Relaxed structures from a DFT study of these cases:
- an inhibitor layer of hexamethyldisilazane (bound by SiMe3(NHSiMe3) + H* → SiC3H9* + SiC3H11N) on amorphous Al2O3 with 7.2 OH per nm²
- a full inhibitor layer of hexamethyldisilazane (bound by SiMe3(NHSiMe3) + H* → SiC3H9* + SiC3H11N) on amorphous Al2O3 with 7.2 OH per nm²

They can include metastable forms and reference structures, such as a clean host or a free molecule. Learned potentials proposed many of the starting structures, and made any amorphous part.

A slab (Al36H14O61), relaxed in r2SCAN+rVV10 with the first 52 atoms held:
111
Lattice="10.3634 0 0 -0.0736 10.699 0 0 0 27.5" pbc="T T F"
H 0.559 4.656 6
H 9.607 0.713 6.199
H 5.632 10.403 6.731
O 0.467 5.129 6.829
O 9.748 10.666 6.761
H 9.216 6.821 7.071
O 5.081 10.394 7.52
H 5.85 3.325 7.611
H 1.074 0.032 7.696
O 8.667 6.339 7.703
O 9.895 2.857 7.856
O 7.309 9.059 7.923
O 7.394 1.112 8.008
O 5.21 2.731 8.013
O 2.407 3.369 8.13
Al 9.449 4.684 8.081
Al 1.776 5.05 8.104
O 2.843 6.349 8.106
Al 8.641 10.293 8.097
O 1.708 0.529 8.281
Al 1.059 2.227 8.485
Al 5.694 1.061 8.626
O 7.882 4.029 8.639
O 9.609 8.793 8.656
Al 8.473 2.212 8.85
Al 5.698 9.097 8.78
Al 8.071 7.672 8.858
O 3.776 9.044 9.201
Al 3.864 3.176 9.336
O 0.419 4.942 9.326
O 9.387 0.712 9.424
Al 3.141 7.388 9.432
O 4.031 1.361 9.509
O 6.329 7.542 9.528
Al 2.936 10.63 9.5
O 5.972 10.427 9.972
Al 6.879 4.149 10.114
O 0.801 2.328 10.245
O 5.134 4.168 10.174
Al 10.305 8.272 10.16
O 1.593 7.613 10.329
O 9.011 7.104 10.36
O 7.605 2.534 10.503
O 2.728 4.054 10.619
Al 0.226 0.58 10.739
O 4.096 6.629 10.674
Al 0.954 4.024 10.781
O 1.936 10.629 10.955
O 7.274 5.504 11.122
Al 5.875 6.843 11.183
O 9.971 9.604 11.252
Al 4.009 4.947 11.604
Al 5.886 10.123 11.642
Al 8.892 5.933 11.7
O 10.055 4.546 11.953
Al 8.015 1.817 12.088
Al 1.988 7.268 12.083
O 9.745 1.332 12.21
O 6.372 8.45 12.192
O 4.387 10.534 12.503
O 6.89 0.552 12.576
O 2.477 5.65 12.568
O 5.235 5.972 12.621
O 0.266 7.42 12.662
Al 2.551 10.396 12.689
O 4.513 3.569 12.769
Al 10.094 9.122 12.897
O 2.732 8.534 13.064
O 7.631 3.124 13.178
O 2.308 1.425 13.325
O 8.611 5.925 13.511
O 0.876 10.225 13.533
Al 0.395 1.206 13.712
Al 3.493 2.587 13.831
Al 6.011 3.333 13.782
Al 9.672 4.357 13.809
Al 7.062 8.507 13.873
Al 5.344 0.232 14.047
O 8.814 8.616 13.962
O 0.305 2.914 14.344
Al 2.267 5.354 14.311
Al 5.129 6.142 14.325
O 5.071 1.911 14.496
O 0.547 5.511 14.531
Al 9.956 7.036 14.459
H 1.251 3.25 14.659
O 2.622 3.737 14.798
O 6.489 7.145 14.806
O 6.622 9.992 14.788
O 9.394 0.924 14.921
O 6.045 4.715 14.917
O 3.491 6.567 14.88
Al 2.844 8.333 14.934
O 3.891 9.98 14.91
Al 7.641 5.625 15.093
O 0.98 8.041 15.173
O 8.654 4.132 15.34
Al 8.046 10.651 15.658
Al 9.172 2.51 15.868
O 8.855 6.732 15.943
H 3.903 10.04 15.883
H 0.831 8.367 16.069
H 8.571 7.577 16.349
O 7.615 1.555 16.379
O 2.999 8.614 16.692
O 8.491 9.409 16.789
H 7.033 1.759 17.111
O 10.11 2.468 17.302
H 3.036 7.868 17.289
H 0.328 3.186 17.543
H 8.968 9.659 17.582

A slab (Al36C6H30O61Si2), relaxed in r2SCAN+rVV10 with the first 52 atoms held:
135
Lattice="10.3634 0 0 -0.0736 10.699 0 0 0 27.5" pbc="T T F"
H 0.559 4.656 6
H 9.607 0.713 6.199
H 5.632 10.403 6.731
O 0.467 5.129 6.829
O 9.748 10.666 6.761
H 9.216 6.821 7.071
O 5.081 10.394 7.52
H 5.85 3.325 7.611
H 1.074 0.032 7.696
O 8.667 6.339 7.703
O 9.895 2.857 7.856
O 7.309 9.059 7.923
O 7.394 1.112 8.008
O 5.21 2.731 8.013
O 2.407 3.369 8.13
Al 9.449 4.684 8.081
Al 1.776 5.05 8.104
O 2.843 6.349 8.106
Al 8.641 10.293 8.097
O 1.708 0.529 8.281
Al 1.059 2.227 8.485
Al 5.694 1.061 8.626
O 7.882 4.029 8.639
O 9.609 8.793 8.656
Al 8.473 2.212 8.85
Al 5.698 9.097 8.78
Al 8.071 7.672 8.858
O 3.776 9.044 9.201
Al 3.864 3.176 9.336
O 0.419 4.942 9.326
O 9.387 0.712 9.424
Al 3.141 7.388 9.432
O 4.031 1.361 9.509
O 6.329 7.542 9.528
Al 2.936 10.63 9.5
O 5.972 10.427 9.972
Al 6.879 4.149 10.114
O 0.801 2.328 10.245
O 5.134 4.168 10.174
Al 10.305 8.272 10.16
O 1.593 7.613 10.329
O 9.011 7.104 10.36
O 7.605 2.534 10.503
O 2.728 4.054 10.619
Al 0.226 0.58 10.739
O 4.096 6.629 10.674
Al 0.954 4.024 10.781
O 1.936 10.629 10.955
O 7.274 5.504 11.122
Al 5.875 6.843 11.183
O 9.971 9.604 11.252
Al 4.009 4.947 11.604
Al 5.88 10.119 11.639
Al 8.892 5.927 11.707
O 10.068 4.552 11.958
Al 8.006 1.817 12.092
Al 1.991 7.28 12.08
O 9.726 1.311 12.206
O 6.368 8.453 12.196
O 4.381 10.547 12.494
O 6.868 0.557 12.582
O 2.472 5.652 12.558
O 5.238 5.971 12.618
O 0.283 7.439 12.676
Al 2.548 10.399 12.688
O 4.49 3.6 12.809
Al 10.097 9.142 12.902
O 2.747 8.534 13.067
O 7.606 3.121 13.174
O 2.299 1.443 13.301
O 8.626 5.928 13.516
O 0.89 10.24 13.528
Al 0.373 1.225 13.72
Al 3.505 2.549 13.802
Al 6.013 3.347 13.803
Al 9.7 4.346 13.835
Al 7.072 8.517 13.877
Al 5.363 0.238 14.028
O 8.821 8.617 13.959
Al 2.256 5.403 14.29
Al 5.147 6.153 14.322
O 0.221 2.887 14.37
O 5.062 1.914 14.501
Al 9.957 7.051 14.457
O 0.557 5.523 14.552
H 1.622 3.348 14.841
O 2.581 3.724 14.799
O 6.5 7.153 14.806
O 6.619 9.999 14.788
O 6.04 4.725 14.931
O 3.5 6.556 14.859
Al 2.857 8.344 14.938
O 3.883 9.994 14.892
O 9.428 0.835 14.957
Al 7.657 5.631 15.111
O 1.001 8.048 15.186
O 8.648 4.152 15.359
Al 8.026 10.662 15.694
Al 9.262 2.52 15.788
O 8.862 6.763 15.943
H 3.851 10.143 15.852
H 0.879 8.209 16.131
H 2.062 0.672 16.305
O 7.642 1.605 16.33
H 8.563 7.606 16.348
O 3.051 8.519 16.693
H 2.996 2.104 16.8
O 8.364 9.397 16.835
H 6.982 1.904 16.956
C 2.408 1.257 17.164
O 10.204 2.542 17.226
H 4.242 5.544 17.31
H 1.21 6.076 17.572
H 5.415 6.825 17.662
H 8.818 9.608 17.653
H 3.065 0.608 17.753
C 4.48 6.362 17.995
Si 3.116 7.647 18.064
Si 0.934 1.834 18.176
C 1.466 6.802 18.351
H 0.647 7.529 18.396
H 0.247 10.132 18.354
C 0.195 0.309 19
H 2.052 3.869 19.021
H 4.662 5.925 18.981
H 9.494 0.452 19.207
H 1.456 6.265 19.303
H 4.428 9.307 19.359
C 1.531 3.026 19.482
C 3.467 8.802 19.491
H 2.694 9.569 19.577
H 0.682 0.072 19.95
H 0.699 3.43 20.064
H 2.224 2.542 20.175
H 3.507 8.263 20.441
